Relaxed structures from a DFT study of these cases:
- the reaction C2F3O2* → C2F3O* + O* at a full inhibitor layer of CF3COOH (bound by CF3COOH → C2O2F3* + ½ H2; 6.3 per nm²) on bare Ru(0001)
- the reaction C2F3O2* → CF3* + CO2 at a full inhibitor layer of CF3COOH (bound by CF3COOH → C2O2F3* + ½ H2; 6.3 per nm²) on bare Ru(0001)

They can include metastable forms and reference structures, such as a clean host or a free molecule. Learned potentials proposed many of the starting structures, and made any amorphous part.

A slab (C20F30O20Ru100), relaxed in r2SCAN+rVV10 with the first 50 atoms held:
170
Lattice="13.485 0 0 -6.7425 11.6784 0 0 0 27.5" pbc="T T F"
Ru 0 1.557 6
Ru 2.697 1.557 6
Ru 5.394 1.557 6
Ru 8.091 1.557 6
Ru 10.788 1.557 6
Ru -1.349 3.893 6
Ru 1.348 3.893 6
Ru 4.045 3.893 6
Ru 6.742 3.893 6
Ru 9.439 3.893 6
Ru -2.697 6.229 6
Ru 0 6.229 6
Ru 2.697 6.229 6
Ru 5.394 6.229 6
Ru 8.091 6.229 6
Ru -4.046 8.564 6
Ru -1.349 8.564 6
Ru 1.348 8.564 6
Ru 4.045 8.564 6
Ru 6.742 8.564 6
Ru -5.394 10.9 6
Ru -2.697 10.9 6
Ru 0 10.9 6
Ru 2.697 10.9 6
Ru 5.394 10.9 6
Ru 1.348 0.779 8.126
Ru 4.045 0.779 8.126
Ru 6.742 0.779 8.126
Ru 9.439 0.779 8.126
Ru 12.136 0.779 8.126
Ru 0 3.114 8.126
Ru 2.697 3.114 8.126
Ru 5.394 3.114 8.126
Ru 8.091 3.114 8.126
Ru 10.788 3.114 8.126
Ru -1.349 5.45 8.126
Ru 1.348 5.45 8.126
Ru 4.045 5.45 8.126
Ru 6.742 5.45 8.126
Ru 9.439 5.45 8.126
Ru -2.697 7.786 8.126
Ru 0 7.786 8.126
Ru 2.697 7.786 8.126
Ru 5.394 7.786 8.126
Ru 8.091 7.786 8.126
Ru -4.046 10.121 8.126
Ru -1.349 10.121 8.126
Ru 1.348 10.121 8.126
Ru 4.045 10.121 8.126
Ru 6.742 10.121 8.126
Ru 9.44 3.895 10.248
Ru 5.394 10.893 10.249
Ru 0.003 1.56 10.251
Ru 2.696 1.555 10.257
Ru 5.398 1.551 10.255
Ru 8.093 1.557 10.266
Ru 10.782 1.56 10.255
Ru -1.345 3.893 10.26
Ru 1.347 3.891 10.261
Ru 4.042 3.896 10.25
Ru 6.749 3.897 10.256
Ru -2.698 6.234 10.257
Ru 0 6.228 10.262
Ru 2.694 6.227 10.257
Ru 5.397 6.22 10.254
Ru 8.086 6.224 10.261
Ru -4.051 8.564 10.258
Ru -1.346 8.557 10.253
Ru 1.349 8.563 10.264
Ru 4.039 8.566 10.254
Ru 6.743 8.57 10.254
Ru -5.394 10.899 10.262
Ru -2.703 10.902 10.251
Ru 0.005 10.909 10.255
Ru 2.696 10.9 10.262
Ru 1.329 0.772 12.294
Ru 4.053 0.782 12.296
Ru 6.746 0.801 12.321
Ru 9.47 0.762 12.313
Ru 12.132 0.808 12.253
Ru -0.007 3.111 12.319
Ru 2.732 3.091 12.302
Ru 5.399 3.134 12.254
Ru 8.098 3.109 12.305
Ru 10.802 3.086 12.268
Ru 1.334 5.431 12.296
Ru 9.46 5.437 12.295
Ru -1.38 5.456 12.303
Ru 4.048 5.458 12.296
Ru 6.741 5.46 12.321
Ru -2.702 7.809 12.291
Ru 0.004 7.802 12.315
Ru 2.718 7.762 12.307
Ru 5.395 7.805 12.254
Ru 8.065 7.778 12.295
Ru -4.024 10.103 12.303
Ru -1.345 10.144 12.253
Ru 1.327 10.114 12.3
Ru 4.049 10.128 12.3
Ru 6.739 10.138 12.317
O 1.236 5.247 14.34
O 1.194 0.637 14.359
O 9.713 0.595 14.402
O 4.056 0.946 14.362
O 6.851 1.032 14.406
O 2.98 2.919 14.381
O 8.021 2.956 14.371
O 0.16 3.267 14.395
O 9.647 5.3 14.37
O -1.595 5.386 14.387
O 4.048 5.634 14.358
O 6.831 5.666 14.416
O 2.929 7.584 14.39
O 7.898 7.647 14.364
O -2.732 7.986 14.356
O 0.094 8.007 14.408
O -3.816 9.951 14.389
O 1.17 9.983 14.364
O 4.039 10.296 14.367
O 6.838 10.353 14.409
C 3.607 1.972 14.921
C 7.493 1.967 14.94
C 0.736 4.247 14.916
C -2.716 5.23 14.927
C 3.576 6.646 14.923
C 7.423 6.634 14.941
C -3.179 9.01 14.921
C 0.692 8.97 14.937
C -6.035 11.31 14.934
C 3.599 11.321 14.933
C 3.983 2.172 16.411
C 0.927 4.277 16.446
C -2.692 4.79 16.412
C 3.966 6.843 16.41
C -2.751 9.203 16.399
C 4.008 11.516 16.417
F 11.342 1.037 16.499
C 7.701 1.928 16.473
F 4.591 3.36 16.498
F -1.913 3.699 16.489
C 7.653 6.637 16.472
F 4.569 8.035 16.489
C 0.934 8.952 16.466
F -2.135 10.387 16.465
C -5.786 11.292 16.461
F 8.994 2.102 16.732
F 2.223 4.49 16.699
F 8.96 6.867 16.686
F -1.892 8.252 16.747
F 2.237 9.169 16.673
F -4.482 11.51 16.666
F 4.825 1.23 16.811
F 9.592 4.459 16.845
F 4.823 5.905 16.793
F 4.88 10.585 16.78
F 7.316 0.77 16.986
F 0.554 3.148 17.022
F 0.249 5.287 16.982
F 7.317 5.494 17.035
F 0.596 7.796 17.005
F 7.368 10.133 17
F 0.291 0.589 17.073
F 7.033 2.914 17.07
F 6.986 7.625 17.059
F 0.269 9.928 17.077
F 2.941 2.168 17.231
F -2.199 5.73 17.207
F 2.942 6.831 17.249
F -3.749 9.192 17.27
F 2.994 11.481 17.269

A slab (C19F30O18Ru100), relaxed in r2SCAN+rVV10 with the first 50 atoms held:
167
Lattice="13.485 0 0 -6.7425 11.6784 0 0 0 27.5" pbc="T T F"
Ru 0 1.557 6
Ru 2.697 1.557 6
Ru 5.394 1.557 6
Ru 8.091 1.557 6
Ru 10.788 1.557 6
Ru -1.349 3.893 6
Ru 1.348 3.893 6
Ru 4.045 3.893 6
Ru 6.742 3.893 6
Ru 9.439 3.893 6
Ru -2.697 6.229 6
Ru 0 6.229 6
Ru 2.697 6.229 6
Ru 5.394 6.229 6
Ru 8.091 6.229 6
Ru -4.046 8.564 6
Ru -1.349 8.564 6
Ru 1.348 8.564 6
Ru 4.045 8.564 6
Ru 6.742 8.564 6
Ru -5.394 10.9 6
Ru -2.697 10.9 6
Ru 0 10.9 6
Ru 2.697 10.9 6
Ru 5.394 10.9 6
Ru 1.348 0.779 8.126
Ru 4.045 0.779 8.126
Ru 6.742 0.779 8.126
Ru 9.439 0.779 8.126
Ru 12.136 0.779 8.126
Ru 0 3.114 8.126
Ru 2.697 3.114 8.126
Ru 5.394 3.114 8.126
Ru 8.091 3.114 8.126
Ru 10.788 3.114 8.126
Ru -1.349 5.45 8.126
Ru 1.348 5.45 8.126
Ru 4.045 5.45 8.126
Ru 6.742 5.45 8.126
Ru 9.439 5.45 8.126
Ru -2.697 7.786 8.126
Ru 0 7.786 8.126
Ru 2.697 7.786 8.126
Ru 5.394 7.786 8.126
Ru 8.091 7.786 8.126
Ru -4.046 10.121 8.126
Ru -1.349 10.121 8.126
Ru 1.348 10.121 8.126
Ru 4.045 10.121 8.126
Ru 6.742 10.121 8.126
Ru 10.784 1.556 10.24
Ru -1.352 3.889 10.243
Ru 1.349 3.901 10.235
Ru 4.044 3.9 10.246
Ru 0.012 6.238 10.238
Ru 2.703 6.232 10.23
Ru 5.384 1.548 10.255
Ru 0.005 1.552 10.253
Ru 2.698 1.552 10.266
Ru 8.088 1.559 10.257
Ru 6.747 3.895 10.257
Ru 9.435 3.893 10.264
Ru -2.71 6.234 10.262
Ru 5.401 6.232 10.263
Ru 8.093 6.224 10.274
Ru -4.049 8.563 10.267
Ru -1.354 8.557 10.254
Ru 1.35 8.559 10.262
Ru 4.045 8.571 10.27
Ru 6.744 8.557 10.265
Ru -5.391 10.899 10.263
Ru -2.704 10.913 10.266
Ru 0.001 10.901 10.252
Ru 2.696 10.894 10.263
Ru 5.391 10.887 10.256
Ru 12.134 0.792 12.248
Ru -1.327 5.476 12.247
Ru 1.322 0.762 12.309
Ru 6.734 0.784 12.293
Ru 9.456 0.771 12.28
Ru 0.006 3.103 12.261
Ru 2.714 3.132 12.27
Ru 5.385 3.146 12.253
Ru 8.069 3.095 12.311
Ru 10.8 3.107 12.281
Ru 1.315 5.416 12.321
Ru 4.045 5.419 12.265
Ru 6.737 5.444 12.325
Ru 9.481 5.415 12.331
Ru -2.699 7.807 12.312
Ru 0.008 7.807 12.298
Ru 2.708 7.755 12.306
Ru 5.36 7.787 12.315
Ru 8.081 7.76 12.318
Ru -4.026 10.112 12.308
Ru -1.35 10.146 12.257
Ru 1.328 10.109 12.303
Ru 6.747 10.126 12.3
Ru 4.041 10.152 12.329
Ru 4.037 0.814 12.361
O 9.581 0.681 14.329
O 6.755 0.941 14.349
O 2.896 3.162 14.303
O 10.886 3.218 14.339
C 0.593 4.973 14.262
O 1.078 0.615 14.389
O 7.869 2.902 14.391
O 9.839 5.202 14.432
F -0.744 5.496 14.433
O 6.93 5.565 14.394
O 8.013 7.538 14.386
O 2.891 7.586 14.394
O 5.134 7.703 14.401
O 0.081 7.993 14.363
O -2.682 8.054 14.391
O -3.848 9.98 14.377
O 1.178 9.953 14.398
O 6.809 10.28 14.364
O 3.907 1.165 14.515
F 0.296 3.586 14.45
O 3.994 10.435 14.455
C 7.245 1.947 14.915
C 10.502 4.259 14.929
C 7.528 6.52 14.94
C 4.019 7.511 14.94
C 0.667 8.938 14.934
C -3.218 9.045 14.935
C -6.185 11.281 14.929
C 3.418 11.431 14.946
C 3.353 2.19 14.965
F 1.223 5.327 15.349
C 6.909 2.097 16.411
C -2.514 4.376 16.412
C 4.07 7.03 16.413
C 3.11 2.419 16.482
F 5.955 3.046 16.482
F 4.915 5.99 16.47
C 7.748 6.45 16.47
C 0.768 8.858 16.473
C -3.052 9.218 16.463
C -6.284 11.32 16.469
C 3.38 11.648 16.477
F -1.506 3.534 16.638
F 1.79 2.399 16.703
F -2.091 5.608 16.681
F 9.048 6.607 16.732
F -2.532 10.428 16.697
F -0.354 0.652 16.811
F 10.596 1.186 16.76
F 3.537 3.636 16.831
F 2.892 6.606 16.846
F 2.042 9.038 16.843
F 6.423 0.979 16.928
F 0.357 7.685 16.928
F 6.707 10.188 16.949
F 2.108 11.612 16.89
F 7.366 5.284 16.971
F -2.249 8.295 16.973
F 0.039 9.827 17.029
F -5.093 11.539 17.015
F 7.95 2.5 17.124
F 7.086 7.434 17.079
F -4.233 9.144 17.073
F 4.079 10.741 17.137
F 3.702 1.512 17.242
F 9.974 4.074 17.243
F 4.511 7.993 17.215
